Relaxed crystal structures

Cs2HgBr2Cl2 (I4/mmm), relaxed in r2SCAN+rVV10:
{"group": "I4/mmm", "cell": {"a": 5.401, "c": 17.237}, "sites": [["Cs", "4e", 0, 0, 0.3666], ["Hg", "2a", 0, 0, 0], ["Br", "4e", 0, 0, 0.1581], ["Cl", "4c", 0, 0.5, 0]]}

CsGeBr2Cl (Cm), relaxed in r2SCAN+rVV10:
{"group": "Cm", "cell": {"a": 7.964, "b": 7.835, "c": 5.4, "beta": 88.99}, "sites": [["Cs", "2a", 0, 0, 0], ["Ge", "2a", 0.4786, 0, 0.4692], ["Br", "4b", 0.2608, 0.2416, 0.5011], ["Cl", "2a", 0.4934, 0, 0.0347]]}

CsSnBr2Cl (Pnma), relaxed in r2SCAN+rVV10:
{"group": "Pnma", "cell": {"a": 8.171, "b": 10.914, "c": 8.181}, "sites": [["Cs", "4c", 0.0428, 0.25, 1.0085], ["Sn", "4b", 0, 0, 0.5], ["Cl", "4c", 0.486, 0.25, 0.0666], ["Br", "8d", 0.2787, 0.0352, 0.7213]]}

In2BrCl (Amm2), relaxed in r2SCAN+rVV10:
{"group": "Amm2", "cell": {"a": 4.477, "b": 4.396, "c": 12.113}, "sites": [["In", "2a", 0, 0, 0.385], ["Br", "2a", 0, 0, 0.1408], ["In", "2b", 0.5, 0, 0.5971], ["Cl", "2b", 0.5, 0, 0.8301]]}

Cs2PdBr4Cl2 (I4/mmm), relaxed in r2SCAN+rVV10:
{"group": "I4/mmm", "cell": {"a": 7.294, "c": 10.671}, "sites": [["Cs", "4d", 0, 0.5, 0.25], ["Pd", "2a", 0, 0, 0], ["Br", "8h", 0.2414, 0.2414, 0], ["Cl", "4e", 0, 0, 0.2193]]}

CsAuBrCl2 (I4/mmm), relaxed in r2SCAN+rVV10:
{"group": "I4/mmm", "cell": {"a": 7.41, "c": 11.183}, "sites": [["Cs", "4d", 0, 0.5, 0.25], ["Au", "2a", 0, 0, 0], ["Au", "2b", 0, 0, 0.5], ["Cl", "8h", 0.2237, 0.2237, 0], ["Br", "4e", 0, 0, 0.2821]]}

CsGeBrCl2 (Cm), relaxed in r2SCAN+rVV10:
{"group": "Cm", "cell": {"a": 7.649, "b": 7.577, "c": 5.544, "beta": 89.22}, "sites": [["Cs", "2a", 0, 0, 0], ["Ge", "2a", 0.4747, 0, 0.4909], ["Cl", "4b", 0.2655, 0.2299, 0.5025], ["Br", "2a", 0.5031, 0, 0.02]]}

CsGeBr2Cl (Pmn21), relaxed in r2SCAN+rVV10:
{"group": "Pmn2_1", "cell": {"a": 7.868, "b": 5.39, "c": 8.024}, "sites": [["Cs", "2a", 0, 0.0016, 0], ["Ge", "2a", 0, 0.4736, 0.4793], ["Br", "4b", 0.2397, 0.4908, 0.264], ["Cl", "2a", 0, 0.0386, 0.4989]]}

CsGeBr2Cl (P3m1), relaxed in r2SCAN+rVV10:
{"group": "P3m1", "cell": {"a": 7.754, "c": 9.673}, "sites": [["Cs", "1a", 0, 0, 0], ["Cs", "1c", "2/3", "1/3", 0.328], ["Cs", "1b", "1/3", "2/3", 0.6467], ["Ge", "1a", 0, 0, 0.4609], ["Ge", "1c", "2/3", "1/3", 0.8061], ["Ge", "1b", "1/3", "2/3", 0.1491], ["Cl", "3d", 0.152, 0.848, 0.3317], ["Br", "3d", 0.8277, 0.1723, 0.6677], ["Br", "3d", 0.4936, 0.5064, 0.0098]]}
